Relaxed structures: Fm-3m Xe(110) on F-43m ScPtSb(110)

1 cell of Xe(110) on 1 of ScPtSb(110), with [1-10] along [1-10]; the film is strained by +3.5% and +3.5% in the plane and −1.4% along its normal. The learned potential PET-MAD placed the film on the substrate, for up to three pairs of terminations. DFT then relaxed up to 6 Å on each side of the interface, with the rest of the substrate held and the rest of the film rigid, and the same atoms of each slab alone.

The interface (Pt10Sb10Sc10Xe9), relaxed in r2SCAN+rVV10:
39
Lattice="4.482 0 0 0 6.3384 0 0 0 53.76" pbc="T T F"
Sb 2.244 6.236 6.647
Sc 2.244 3.084 6.927
Pt 0.001 1.497 7.009
Sb 0 3.183 9.079
Pt 2.238 4.739 9.076
Sc 0.001 6.318 9.059
Sb 2.241 0 11.311
Pt 0 1.585 11.311
Sc 2.241 3.169 11.311
Sc 0 0 13.552
Sb 0 3.169 13.552
Pt 2.241 4.754 13.552
Sb 2.241 0 15.793
Pt 0 1.585 15.793
Sc 2.241 3.169 15.793
Sc 0 0 18.034
Sb 0 3.169 18.034
Pt 2.241 4.754 18.034
Sb 2.241 0 20.275
Pt 0 1.585 20.275
Sc 2.241 3.169 20.275
Sb 4.481 3.167 22.516
Pt 2.24 4.756 22.51
Sc 4.481 6.325 22.505
Sb 2.239 0.027 24.737
Pt 4.48 1.542 24.718
Sc 2.239 3.154 24.772
Pt 2.239 4.701 26.79
Sc 4.48 6.253 26.896
Sb 4.477 3.043 27.148
Xe 0.261 6.118 30.083
Xe 2.486 2.985 31.81
Xe 0.264 6.223 34.169
Xe 2.503 3.069 36.251
Xe 0.262 6.238 38.386
Xe 2.503 3.069 40.52
Xe 0.234 6.24 42.706
Xe 2.502 3.062 44.873
Xe 0.297 6.236 47.069

The strained slab of Fm-3m Xe(110) alone (Xe9), relaxed in r2SCAN+rVV10:
9
Lattice="4.482 0 0 0 6.3384 0 0 0 30.72" pbc="T T F"
Xe 0.162 6.255 6.678
Xe 2.381 3.09 8.852
Xe 0.177 6.261 11.036
Xe 2.499 3.088 13.225
Xe 0.258 6.257 15.359
Xe 2.499 3.088 17.493
Xe 0.229 6.259 19.679
Xe 2.498 3.081 21.846
Xe 0.292 6.255 24.042
